Relaxed structures from a DFT study of these cases:
- the reaction O-H* + HfI4 → O-HfI3* + HI at a full inhibitor layer of acetic acid (bound by AcOH + OH* → C2H3O2* + H2O; 3.4 per nm²), less one molecule per cell, on amorphous SiO2 with 4.1 OH per nm²
- HfI4 adsorbed on a full inhibitor layer of acetic acid (bound by AcOH + OH* → C2H3O2* + H2O; 3.4 per nm²), less one molecule per cell, on amorphous SiO2 with 4.1 OH per nm²
- the reaction O-H* + HfI4 → O-HfI3* + HI at a full inhibitor layer of acetic acid (bound by AcOH + OH* → C2H3O2* + H2O; 3.4 per nm²) on amorphous SiO2 with 4.1 OH per nm²
- the reaction [C2H3O2]* + HfI4 → I* + [C2H3O2]HfI3 at a full inhibitor layer of acetic acid (bound by AcOH + OH* → C2H3O2* + H2O; 3.4 per nm²), less one molecule per cell, on amorphous SiO2 with 4.1 OH per nm²
- the reaction [C2H3O2]* + HfI4 → I* + [C2H3O2]HfI3 at a full inhibitor layer of acetic acid (bound by AcOH + OH* → C2H3O2* + H2O; 3.4 per nm²) on amorphous SiO2 with 4.1 OH per nm²
- HfI4 adsorbed on a full inhibitor layer of acetic acid (bound by AcOH + OH* → C2H3O2* + H2O; 3.4 per nm²) on amorphous SiO2 with 4.1 OH per nm²

They can include metastable forms and reference structures, such as a clean host or a free molecule. Learned potentials proposed many of the starting structures, and made any amorphous part.

A slab (C8H20HfI4O64Si29), relaxed in r2SCAN+rVV10 with the first 34 atoms held:
126
Lattice="12.0481 0 0 -0.1842 12.0409 0 0 0 27.5" pbc="T T F"
H 6.495 8.504 6
H 1.397 2.37 6.221
H 5.891 4.253 6.189
H 11.44 11.547 6.235
O 0.269 11.591 6.618
O 0.771 2.226 6.933
O 8.161 3.645 7.092
H 10.633 4.226 7.212
Si 6.606 3.958 7.436
Si 6.571 8.685 7.449
Si 0.771 0.764 7.654
O 7.192 10.182 7.743
H 2.94 4.14 7.884
Si 9.444 3.98 8.027
O 5.941 2.668 8.148
O 7.549 7.546 8.092
O 5.076 8.57 8.086
O 2.237 0.405 8.21
O 6.488 5.182 8.481
O 9.145 0.083 8.704
O 11.695 0.874 8.784
O 9.067 5.368 8.81
O 3.884 10.753 8.875
O 9.703 2.679 8.951
Si 7.654 6.183 8.968
Si 7.948 10.878 9
Si 3.326 0.06 9.347
Si 10.2 1.178 9.301
Si 4.285 9.267 9.312
O 8.806 9.659 9.647
O 2.968 8.441 9.835
O 6.863 11.426 10.101
O 5.329 9.28 10.562
O 2.308 11.819 10.685
Si 3 4.296 9.328
O 2.994 5.891 9.467
O 4.47 1.165 9.662
Si 5.353 2.521 9.659
O 4.372 3.75 9.986
O 1.794 3.573 10.136
O 7.324 6.457 10.52
Si 2.839 7.022 10.58
O 6.529 2.642 10.781
O 10.341 1.103 10.905
Si 9.199 9.489 11.219
O 1.404 6.777 11.3
O 10.677 10.032 11.5
O 11.741 3.276 11.575
O 4.129 7.03 11.581
Si 1.313 3.309 11.665
O 9.021 7.977 11.74
Si 7.109 11.498 11.706
O 9.04 3.181 11.76
Si 10.454 2.369 11.926
Si 4.974 8.391 11.915
Si 7.598 2.465 11.98
Si 7.682 7.087 11.956
Si 2.012 0.287 12.137
O 7.922 0.886 12.065
O 8.175 10.373 12.094
O 1.972 1.918 12.215
O 0.33 11.811 12.366
O 6.414 7.952 12.496
O 1.755 4.567 12.615
O 5.862 11.318 12.733
Si 1.219 6.101 12.777
Si 11.414 10.614 12.815
O 4.001 9.249 12.878
O 8.012 5.934 13.025
O 2.761 11.609 13.256
O 10.72 1.819 13.412
O 11.757 6.058 13.399
O 0.205 9.352 13.375
O 7.055 2.837 13.473
O 1.956 7.231 13.697
O 10.374 11.264 13.893
Si 3.356 10.267 13.959
Si 1.14 8.476 14.367
Si 5.872 11.397 14.365
Si 10.262 0.715 14.492
O 9.259 4.187 14.521
Si 8.583 5.65 14.5
O 8.698 1.037 14.806
Si 7.357 1.933 14.794
O 7.217 10.519 14.831
O 6.15 0.861 14.889
Si 11.313 6.467 14.919
O 9.721 6.739 14.933
O 2.267 9.506 14.892
O 4.546 10.726 14.943
H 4.585 5.623 15.189
O 6.649 7.774 15.346
H 9.579 3.855 15.381
O 0.097 7.78 15.412
H 9.197 9.122 15.38
O 1.678 5.03 15.547
O 7.313 5.646 15.558
C 6.378 6.637 15.634
O 11.077 0.834 15.882
O 11.546 5.233 16.005
C 5.038 6.133 16.045
C 7.552 10.269 16.07
O 7.205 2.805 16.182
C 0.722 4.672 16.19
H 4.4 6.96 16.343
C 8.842 9.593 16.289
H 10.646 1.383 16.55
H 9.558 10.352 16.624
H 0.612 2.634 16.679
H 5.12 5.396 16.842
O 9.291 3.085 16.965
O 6.815 10.652 16.992
C 8.085 3.133 17.138
H 8.734 8.869 17.096
C 0.724 3.584 17.209
H 1.686 3.565 17.717
H 11.95 3.686 17.912
H 7.073 4.627 18.202
I 4.461 0.412 18.309
C 7.433 3.61 18.386
H 6.572 2.99 18.632
I 8.997 0.138 19.138
I 6.19 8.192 19.116
Hf 6.376 10.924 19.095
H 8.151 3.628 19.2
I 5.978 11.185 21.766

A slab (C8H20HfI4O64Si29), relaxed in r2SCAN+rVV10 with the first 34 atoms held:
126
Lattice="12.0481 0 0 -0.1842 12.0409 0 0 0 27.5" pbc="T T F"
H 6.495 8.504 6
H 1.397 2.37 6.221
H 5.891 4.253 6.189
H 11.44 11.547 6.235
O 0.269 11.591 6.618
O 0.771 2.226 6.933
O 8.161 3.645 7.092
H 10.633 4.226 7.212
Si 6.606 3.958 7.436
Si 6.571 8.685 7.449
Si 0.771 0.764 7.654
O 7.192 10.182 7.743
H 2.94 4.14 7.884
Si 9.444 3.98 8.027
O 5.941 2.668 8.148
O 7.549 7.546 8.092
O 5.076 8.57 8.086
O 2.237 0.405 8.21
O 6.488 5.182 8.481
O 9.145 0.083 8.704
O 11.695 0.874 8.784
O 9.067 5.368 8.81
O 3.884 10.753 8.875
O 9.703 2.679 8.951
Si 7.654 6.183 8.968
Si 7.948 10.878 9
Si 3.326 0.06 9.347
Si 10.2 1.178 9.301
Si 4.285 9.267 9.312
O 8.806 9.659 9.647
O 2.968 8.441 9.835
O 6.863 11.426 10.101
O 5.329 9.28 10.562
O 2.308 11.819 10.685
Si 2.999 4.301 9.328
O 3.002 5.895 9.476
O 4.472 1.165 9.662
Si 5.351 2.523 9.656
O 4.368 3.749 9.987
O 1.788 3.583 10.13
O 7.309 6.462 10.52
Si 2.84 7.027 10.588
O 6.536 2.666 10.764
O 10.338 1.102 10.905
Si 9.204 9.487 11.216
O 1.408 6.785 11.311
O 10.691 10.008 11.487
O 11.737 3.287 11.562
O 4.129 7.044 11.593
Si 1.308 3.319 11.659
O 9.005 7.975 11.742
Si 7.107 11.49 11.712
O 9.048 3.182 11.76
Si 10.462 2.369 11.923
Si 4.968 8.412 11.925
Si 7.6 2.473 11.963
Si 7.667 7.09 11.956
Si 2.001 0.295 12.13
O 7.895 0.893 12.051
O 8.198 10.386 12.093
O 1.964 1.926 12.204
O 0.32 11.815 12.342
O 6.403 7.952 12.529
O 1.755 4.572 12.612
O 5.883 11.263 12.75
Si 1.221 6.106 12.79
Si 11.422 10.606 12.799
O 3.998 9.263 12.893
O 7.981 5.929 13.03
O 2.746 11.625 13.25
O 10.747 1.819 13.404
O 7.056 2.871 13.448
O 11.756 6.07 13.402
O 0.226 9.352 13.352
O 1.965 7.231 13.712
O 10.378 11.253 13.873
H 5.674 4.709 13.993
Si 3.35 10.297 13.966
H 4.983 6.302 14.288
Si 1.15 8.488 14.367
Si 5.894 11.384 14.391
Si 10.265 0.705 14.469
Si 8.583 5.688 14.5
O 9.203 4.214 14.593
O 8.695 1.04 14.721
Si 7.349 1.922 14.748
O 6.118 0.891 14.8
C 5.213 5.338 14.754
Si 11.306 6.499 14.917
O 9.713 6.786 14.887
O 2.262 9.528 14.892
O 4.521 10.78 14.95
O 7.147 10.477 14.951
H 4.286 4.911 15.13
O 0.093 7.807 15.406
H 9.471 3.86 15.469
O 1.621 4.988 15.508
O 7.396 5.931 15.633
H 9.452 9.551 15.715
O 11.064 0.808 15.866
C 6.141 5.618 15.875
O 11.512 5.281 16.021
O 7.266 2.791 16.145
C 0.677 4.694 16.202
C 7.675 10.597 16.209
H 8.201 8.562 16.448
H 10.695 1.437 16.5
C 8.683 9.541 16.489
H 0.71 2.686 16.816
O 9.351 2.898 16.951
O 5.745 5.65 17.039
O 7.34 11.48 16.955
C 8.166 2.713 17.161
C 0.69 3.673 17.286
H 9.121 9.693 17.471
I 4.776 8.654 17.63
H 11.864 3.748 17.927
H 1.612 3.777 17.858
H 7.268 1.329 18.427
C 7.561 2.383 18.467
H 6.651 2.963 18.619
I 8.504 6.112 18.987
Hf 5.809 6.554 19.032
H 8.271 2.548 19.271
I 4.218 4.464 19.747
I 5.773 7.815 21.425

A slab (C8H20O64Si29), relaxed in r2SCAN+rVV10 with the first 34 atoms held:
121
Lattice="12.0481 0 0 -0.1842 12.0409 0 0 0 27.5" pbc="T T F"
H 6.495 8.504 6
H 1.397 2.37 6.221
H 5.891 4.253 6.189
H 11.44 11.547 6.235
O 0.269 11.591 6.618
O 0.771 2.226 6.933
O 8.161 3.645 7.092
H 10.633 4.226 7.212
Si 6.606 3.958 7.436
Si 6.571 8.685 7.449
Si 0.771 0.764 7.654
O 7.192 10.182 7.743
H 2.94 4.14 7.884
Si 9.444 3.98 8.027
O 5.941 2.668 8.148
O 7.549 7.546 8.092
O 5.076 8.57 8.086
O 2.237 0.405 8.21
O 6.488 5.182 8.481
O 9.145 0.083 8.704
O 11.695 0.874 8.784
O 9.067 5.368 8.81
O 3.884 10.753 8.875
O 9.703 2.679 8.951
Si 7.654 6.183 8.968
Si 7.948 10.878 9
Si 3.326 0.06 9.347
Si 10.2 1.178 9.301
Si 4.285 9.267 9.312
O 8.806 9.659 9.647
O 2.968 8.441 9.835
O 6.863 11.426 10.101
O 5.329 9.28 10.562
O 2.308 11.819 10.685
Si 3.003 4.298 9.327
O 3.014 5.893 9.465
O 4.472 1.164 9.662
Si 5.353 2.521 9.656
O 4.369 3.746 9.989
O 1.791 3.584 10.134
O 7.311 6.464 10.516
Si 2.849 7.022 10.577
O 6.54 2.665 10.759
O 10.34 1.101 10.906
Si 9.199 9.494 11.218
O 1.409 6.773 11.284
O 10.681 10.026 11.5
O 11.743 3.276 11.572
O 4.132 7.039 11.587
Si 1.314 3.31 11.662
O 9.014 7.979 11.737
Si 7.1 11.496 11.713
O 9.049 3.184 11.761
Si 10.458 2.366 11.926
Si 7.677 7.09 11.949
Si 4.974 8.404 11.926
Si 7.598 2.478 11.964
Si 2.007 0.287 12.136
O 7.897 0.897 12.051
O 8.186 10.386 12.094
O 1.973 1.92 12.21
O 0.323 11.816 12.358
O 6.411 7.947 12.52
O 1.754 4.569 12.615
O 5.869 11.284 12.747
Si 1.218 6.104 12.761
Si 11.41 10.619 12.815
O 4.002 9.255 12.892
O 8.003 5.925 13.012
O 2.747 11.608 13.256
O 10.729 1.827 13.416
O 7.047 2.884 13.442
O 11.752 6.065 13.372
O 0.2 9.357 13.38
O 1.952 7.232 13.686
H 5.415 5.267 13.771
O 10.372 11.271 13.892
Si 3.359 10.28 13.972
Si 1.144 8.48 14.362
Si 5.884 11.395 14.39
Si 10.228 0.72 14.481
Si 8.537 5.704 14.514
O 9.157 4.214 14.624
O 8.66 1.053 14.73
H 4.09 6.046 14.688
O 6.095 0.904 14.807
Si 7.321 1.945 14.75
C 5.064 5.571 14.759
Si 11.303 6.482 14.886
O 9.718 6.765 14.895
O 2.264 9.508 14.894
O 7.162 10.504 14.916
O 4.524 10.769 14.96
H 9.709 4.019 15.393
H 4.993 4.659 15.357
C 6.049 6.497 15.387
O 0.104 7.77 15.405
O 1.644 5.025 15.55
O 7.306 5.932 15.555
H 9.407 9.551 15.696
O 5.836 7.604 15.783
O 10.979 0.86 15.905
O 11.499 5.216 15.954
O 7.159 2.836 16.13
C 0.673 4.65 16.159
C 7.598 10.546 16.21
H 8.166 8.537 16.416
H 10.475 1.411 16.524
C 8.642 9.518 16.472
H 0.409 2.615 16.605
O 7.161 11.341 17.002
O 9.189 2.805 17.102
C 0.642 3.537 17.147
C 8 3.047 17.151
H 9.077 9.671 17.455
H 1.623 3.423 17.599
H 11.916 3.687 17.896
H 6.91 4.624 18.033
C 7.309 3.65 18.326
H 6.463 3.025 18.612
H 8.002 3.764 19.153

A slab (C8H20O64Si29), relaxed in r2SCAN+rVV10 with the first 34 atoms held:
121
Lattice="12.0481 0 0 -0.1842 12.0409 0 0 0 27.5" pbc="T T F"
H 6.495 8.504 6
H 1.397 2.37 6.221
H 5.891 4.253 6.189
H 11.44 11.547 6.235
O 0.269 11.591 6.618
O 0.771 2.226 6.933
O 8.161 3.645 7.092
H 10.633 4.226 7.212
Si 6.606 3.958 7.436
Si 6.571 8.685 7.449
Si 0.771 0.764 7.654
O 7.192 10.182 7.743
H 2.94 4.14 7.884
Si 9.444 3.98 8.027
O 5.941 2.668 8.148
O 7.549 7.546 8.092
O 5.076 8.57 8.086
O 2.237 0.405 8.21
O 6.488 5.182 8.481
O 9.145 0.083 8.704
O 11.695 0.874 8.784
O 9.067 5.368 8.81
O 3.884 10.753 8.875
O 9.703 2.679 8.951
Si 7.654 6.183 8.968
Si 7.948 10.878 9
Si 3.326 0.06 9.347
Si 10.2 1.178 9.301
Si 4.285 9.267 9.312
O 8.806 9.659 9.647
O 2.968 8.441 9.835
O 6.863 11.426 10.101
O 5.329 9.28 10.562
O 2.308 11.819 10.685
Si 3.01 4.296 9.326
O 3.031 5.892 9.449
O 4.47 1.161 9.657
Si 5.353 2.515 9.655
O 4.374 3.742 9.99
O 1.797 3.601 10.145
O 7.313 6.453 10.524
Si 2.862 7.018 10.561
O 6.532 2.63 10.766
O 10.322 1.095 10.904
O 1.41 6.791 11.246
Si 9.198 9.479 11.22
O 11.719 3.278 11.524
O 10.673 10.019 11.52
O 4.138 7.028 11.577
O 9.022 3.179 11.746
Si 1.285 3.311 11.659
O 9.009 7.964 11.737
Si 7.099 11.476 11.713
Si 10.438 2.374 11.909
Si 4.972 8.399 11.917
Si 7.587 2.452 11.974
Si 7.673 7.077 11.964
Si 1.991 0.285 12.135
O 7.893 0.871 12.089
O 8.178 10.362 12.093
O 1.949 1.921 12.206
O 0.308 11.813 12.359
O 6.404 7.947 12.524
O 1.682 4.581 12.626
Si 1.159 6.126 12.703
O 5.862 11.23 12.733
Si 11.382 10.633 12.839
O 3.978 9.231 12.879
O 7.986 5.932 13.052
O 11.675 6.167 13.257
O 2.732 11.596 13.254
O 10.711 1.861 13.396
O 7.037 2.85 13.45
O 0.178 9.372 13.41
O 1.909 7.183 13.7
O 10.334 11.302 13.896
Si 3.341 10.263 13.96
H 5.603 4.75 14.11
H 5.093 6.421 14.281
Si 1.116 8.463 14.366
Si 5.893 11.338 14.374
Si 10.29 0.772 14.51
Si 8.51 5.697 14.56
O 9.091 4.203 14.69
O 6.146 0.838 14.781
Si 7.33 1.926 14.769
C 5.186 5.473 14.814
Si 11.295 6.452 14.823
O 8.729 1.123 14.854
O 9.717 6.737 14.933
O 2.264 9.469 14.886
O 7.166 10.441 14.914
O 4.526 10.721 14.943
H 4.209 5.144 15.155
O 0.08 7.737 15.4
H 9.207 3.88 15.618
O 11.774 5.088 15.595
O 7.374 6.042 15.681
H 9.463 9.634 15.738
O 11.211 0.861 15.816
C 6.095 5.651 15.986
O 7.042 2.813 16.119
H 11.43 1.722 16.211
C 7.587 10.515 16.215
H 8.286 8.533 16.428
C 8.685 9.548 16.496
C 11.671 4.545 16.835
O 11.908 3.377 16.987
O 7.089 11.28 17
O 5.787 5.523 17.136
C 7.77 2.999 17.239
O 8.924 3.371 17.186
H 9.088 9.724 17.489
H 10.254 5.86 17.705
C 11.262 5.493 17.915
H 11.931 6.355 17.933
H 6.672 1.693 18.467
C 7.006 2.733 18.481
H 6.119 3.368 18.483
H 11.263 4.984 18.873
H 7.622 2.928 19.353

A slab (C8H20HfI4O64Si29), relaxed in r2SCAN+rVV10 with the first 34 atoms held:
126
Lattice="12.0481 0 0 -0.1842 12.0409 0 0 0 27.5" pbc="T T F"
H 6.495 8.504 6
H 1.397 2.37 6.221
H 5.891 4.253 6.189
H 11.44 11.547 6.235
O 0.269 11.591 6.618
O 0.771 2.226 6.933
O 8.161 3.645 7.092
H 10.633 4.226 7.212
Si 6.606 3.958 7.436
Si 6.571 8.685 7.449
Si 0.771 0.764 7.654
O 7.192 10.182 7.743
H 2.94 4.14 7.884
Si 9.444 3.98 8.027
O 5.941 2.668 8.148
O 7.549 7.546 8.092
O 5.076 8.57 8.086
O 2.237 0.405 8.21
O 6.488 5.182 8.481
O 9.145 0.083 8.704
O 11.695 0.874 8.784
O 9.067 5.368 8.81
O 3.884 10.753 8.875
O 9.703 2.679 8.951
Si 7.654 6.183 8.968
Si 7.948 10.878 9
Si 3.326 0.06 9.347
Si 10.2 1.178 9.301
Si 4.285 9.267 9.312
O 8.806 9.659 9.647
O 2.968 8.441 9.835
O 6.863 11.426 10.101
O 5.329 9.28 10.562
O 2.308 11.819 10.685
Si 3.004 4.295 9.327
O 3.023 5.892 9.448
O 4.471 1.161 9.658
Si 5.351 2.517 9.655
O 4.37 3.743 9.989
O 1.792 3.603 10.151
O 7.311 6.46 10.52
Si 2.864 7.018 10.56
O 6.529 2.637 10.767
O 10.322 1.094 10.905
Si 9.2 9.484 11.221
O 1.413 6.795 11.25
O 11.718 3.271 11.536
O 10.674 10.024 11.529
O 4.144 7.022 11.571
O 9.019 3.178 11.749
Si 1.285 3.307 11.665
O 9.01 7.969 11.739
Si 7.098 11.479 11.712
Si 10.434 2.37 11.912
Si 4.974 8.395 11.915
Si 7.582 2.456 11.975
Si 7.672 7.081 11.96
Si 2.001 0.281 12.141
O 7.889 0.876 12.084
O 8.181 10.369 12.094
O 1.952 1.918 12.207
O 0.319 11.808 12.379
O 6.407 7.95 12.524
O 1.673 4.58 12.632
Si 1.155 6.125 12.703
O 5.862 11.237 12.731
O 3.98 9.224 12.874
Si 11.39 10.628 12.85
O 7.983 5.925 13.035
O 11.66 6.17 13.239
O 2.748 11.585 13.247
O 10.702 1.847 13.4
O 0.173 9.361 13.423
O 7.026 2.849 13.452
O 1.895 7.171 13.714
O 10.348 11.299 13.916
H 5.609 4.809 14.026
Si 3.347 10.252 13.961
H 4.988 6.423 14.342
Si 1.115 8.46 14.383
Si 5.883 11.344 14.371
Si 10.252 0.768 14.504
Si 8.501 5.665 14.538
O 9.129 4.187 14.625
O 6.116 0.843 14.786
O 8.688 1.083 14.827
Si 7.307 1.92 14.769
C 5.161 5.442 14.792
Si 11.269 6.472 14.793
O 9.694 6.721 14.931
O 2.275 9.454 14.881
O 7.175 10.451 14.901
O 4.538 10.695 14.943
H 4.214 5.024 15.123
O 0.066 7.721 15.401
H 9.25 3.827 15.541
O 11.765 5.086 15.561
O 7.365 5.968 15.663
O 11.085 0.988 15.853
H 9.511 9.751 15.854
C 6.072 5.601 15.966
O 7.084 2.798 16.136
C 7.559 10.496 16.201
H 8.333 8.533 16.307
I 2.871 1.721 16.454
C 8.663 9.553 16.513
C 11.741 4.557 16.766
O 0.05 3.39 16.867
O 7.02 11.255 16.979
O 9.048 3.299 17.076
O 5.761 5.487 17.114
C 7.881 2.978 17.212
Hf 0.295 1.271 17.277
H 8.967 9.651 17.551
H 10.307 5.787 17.71
I 0.397 10.617 17.745
C 11.311 5.401 17.906
H -0.067 6.261 17.988
H 6.692 1.819 18.514
C 7.186 2.791 18.503
H 6.404 3.552 18.575
H 11.31 4.821 18.824
H 7.478 11.153 18.805
H 7.889 2.879 19.326
I 11.441 1.839 19.796
I 7.944 11.049 20.371

A slab (C8H19HfI3O64Si29), relaxed in r2SCAN+rVV10 with the first 34 atoms held:
124
Lattice="12.0481 0 0 -0.1842 12.0409 0 0 0 27.5" pbc="T T F"
H 6.495 8.504 6
H 1.397 2.37 6.221
H 5.891 4.253 6.189
H 11.44 11.547 6.235
O 0.269 11.591 6.618
O 0.771 2.226 6.933
O 8.161 3.645 7.092
H 10.633 4.226 7.212
Si 6.606 3.958 7.436
Si 6.571 8.685 7.449
Si 0.771 0.764 7.654
O 7.192 10.182 7.743
H 2.94 4.14 7.884
Si 9.444 3.98 8.027
O 5.941 2.668 8.148
O 7.549 7.546 8.092
O 5.076 8.57 8.086
O 2.237 0.405 8.21
O 6.488 5.182 8.481
O 9.145 0.083 8.704
O 11.695 0.874 8.784
O 9.067 5.368 8.81
O 3.884 10.753 8.875
O 9.703 2.679 8.951
Si 7.654 6.183 8.968
Si 7.948 10.878 9
Si 3.326 0.06 9.347
Si 10.2 1.178 9.301
Si 4.285 9.267 9.312
O 8.806 9.659 9.647
O 2.968 8.441 9.835
O 6.863 11.426 10.101
O 5.329 9.28 10.562
O 2.308 11.819 10.685
Si 3.005 4.295 9.327
O 3.023 5.892 9.448
O 4.47 1.162 9.658
Si 5.351 2.517 9.654
O 4.37 3.743 9.989
O 1.794 3.601 10.15
O 7.314 6.458 10.522
Si 2.863 7.018 10.561
O 6.532 2.64 10.761
O 10.322 1.094 10.905
Si 9.202 9.484 11.22
O 1.412 6.793 11.252
O 11.719 3.275 11.532
O 10.678 10.02 11.528
O 4.142 7.024 11.573
Si 1.286 3.307 11.664
O 9.011 7.97 11.74
Si 7.098 11.478 11.713
O 9.021 3.178 11.75
Si 10.436 2.372 11.91
Si 4.974 8.396 11.916
Si 7.581 2.459 11.972
Si 7.673 7.082 11.961
Si 2 0.28 12.141
O 7.884 0.878 12.082
O 8.188 10.374 12.094
O 1.949 1.916 12.208
O 0.32 11.803 12.379
O 6.407 7.95 12.523
O 1.678 4.578 12.632
Si 1.159 6.123 12.705
O 5.867 11.225 12.735
O 3.979 9.225 12.876
Si 11.388 10.625 12.851
O 7.985 5.931 13.042
O 11.667 6.16 13.25
O 2.749 11.587 13.248
O 10.712 1.848 13.396
O 7.022 2.86 13.444
O 0.166 9.358 13.431
O 1.899 7.173 13.713
O 10.344 11.3 13.912
Si 3.35 10.256 13.962
H 5.587 4.831 14.055
H 4.992 6.449 14.398
Si 1.118 8.46 14.384
Si 5.89 11.342 14.377
Si 10.245 0.769 14.494
Si 8.503 5.675 14.546
O 9.127 4.195 14.64
O 6.104 0.849 14.768
O 8.685 1.098 14.807
Si 7.298 1.923 14.757
C 5.157 5.461 14.835
Si 11.275 6.47 14.801
O 9.701 6.728 14.936
O 2.277 9.455 14.88
O 7.169 10.463 14.929
O 4.537 10.7 14.947
H 4.211 5.049 15.174
O 0.078 7.715 15.408
H 9.23 3.84 15.561
O 11.761 5.083 15.581
O 7.371 5.983 15.673
O 11.074 0.986 15.848
H 9.458 9.607 15.82
C 6.091 5.593 15.995
O 7.077 2.802 16.121
C 7.601 10.555 16.228
H 8.208 8.538 16.429
I 2.849 1.758 16.478
C 8.64 9.535 16.539
C 11.714 4.563 16.786
O 0.018 3.395 16.907
O 7.162 11.382 16.984
O 9.016 3.317 17.101
O 5.806 5.439 17.145
C 7.86 2.952 17.211
Hf 0.269 1.275 17.276
H 9.012 9.681 17.549
H 10.275 5.814 17.693
I 0.44 10.624 17.732
C 11.267 5.414 17.915
H 11.948 6.264 18.013
H 6.808 1.629 18.453
C 7.164 2.661 18.483
H 6.289 3.31 18.551
H 11.235 4.834 18.833
H 7.833 2.815 19.324
I 11.322 1.778 19.784

A slab (C8H20O64Si29), relaxed in r2SCAN+rVV10 with the first 34 atoms held:
121
Lattice="12.0481 0 0 -0.1842 12.0409 0 0 0 27.5" pbc="T T F"
H 6.495 8.504 6
H 1.397 2.37 6.221
H 5.891 4.253 6.189
H 11.44 11.547 6.235
O 0.269 11.591 6.618
O 0.771 2.226 6.933
O 8.161 3.645 7.092
H 10.633 4.226 7.212
Si 6.606 3.958 7.436
Si 6.571 8.685 7.449
Si 0.771 0.764 7.654
O 7.192 10.182 7.743
H 2.94 4.14 7.884
Si 9.444 3.98 8.027
O 5.941 2.668 8.148
O 7.549 7.546 8.092
O 5.076 8.57 8.086
O 2.237 0.405 8.21
O 6.488 5.182 8.481
O 9.145 0.083 8.704
O 11.695 0.874 8.784
O 9.067 5.368 8.81
O 3.884 10.753 8.875
O 9.703 2.679 8.951
Si 7.654 6.183 8.968
Si 7.948 10.878 9
Si 3.326 0.06 9.347
Si 10.2 1.178 9.301
Si 4.285 9.267 9.312
O 8.806 9.659 9.647
O 2.968 8.441 9.835
O 6.863 11.426 10.101
O 5.329 9.28 10.562
O 2.308 11.819 10.685
Si 3 4.297 9.327
O 3.003 5.892 9.469
O 4.472 1.164 9.661
Si 5.351 2.522 9.656
O 4.369 3.748 9.986
O 1.789 3.573 10.126
O 7.313 6.46 10.521
Si 2.844 7.023 10.581
O 6.538 2.661 10.762
O 10.34 1.101 10.905
Si 9.201 9.483 11.218
O 1.41 6.781 11.298
O 10.685 10.012 11.494
O 11.741 3.28 11.567
O 4.135 7.039 11.584
Si 1.313 3.311 11.657
O 9.007 7.972 11.741
Si 7.106 11.489 11.712
O 9.047 3.18 11.755
Si 10.46 2.368 11.924
Si 4.971 8.406 11.921
Si 7.6 2.472 11.961
Si 7.669 7.084 11.962
Si 2.005 0.29 12.133
O 7.899 0.891 12.051
O 8.194 10.382 12.093
O 1.97 1.92 12.206
O 0.322 11.813 12.349
O 6.408 7.961 12.521
O 1.764 4.569 12.601
Si 1.227 6.101 12.775
Si 11.418 10.608 12.804
O 5.88 11.268 12.752
O 3.998 9.256 12.889
O 7.971 5.933 13.045
O 2.75 11.615 13.254
O 10.734 1.818 13.407
O 7.049 2.864 13.444
O 11.761 6.064 13.38
O 0.224 9.354 13.358
O 1.967 7.229 13.696
O 10.378 11.256 13.884
Si 3.354 10.284 13.966
H 5.603 4.778 14.087
H 5.184 6.472 14.265
Si 1.151 8.478 14.359
Si 5.891 11.379 14.392
Si 10.251 0.708 14.474
Si 8.556 5.696 14.528
O 9.206 4.22 14.566
O 8.681 1.039 14.736
Si 7.336 1.924 14.748
O 6.111 0.884 14.812
C 5.218 5.517 14.793
Si 11.302 6.489 14.891
O 9.72 6.788 14.874
O 2.267 9.512 14.894
O 7.154 10.476 14.943
O 4.529 10.751 14.957
H 4.218 5.247 15.123
H 9.49 3.871 15.431
O 0.1 7.787 15.397
O 1.62 4.982 15.474
O 7.437 5.931 15.693
H 9.443 9.558 15.705
O 11.038 0.828 15.879
O 11.51 5.258 15.991
C 6.123 5.645 15.973
O 7.211 2.812 16.13
C 0.671 4.666 16.152
C 7.645 10.566 16.217
H 8.216 8.536 16.422
H 10.636 1.453 16.496
C 8.677 9.524 16.481
H 0.738 2.636 16.695
O 9.279 2.927 16.989
O 7.262 11.406 16.99
O 5.787 5.565 17.12
C 8.072 2.905 17.161
C 0.685 3.604 17.2
H 9.115 9.673 17.463
H 11.844 3.636 17.824
H 1.591 3.709 17.795
C 7.39 3.017 18.472
H 6.758 3.908 18.45
H 6.734 2.154 18.604
H 8.119 3.077 19.274
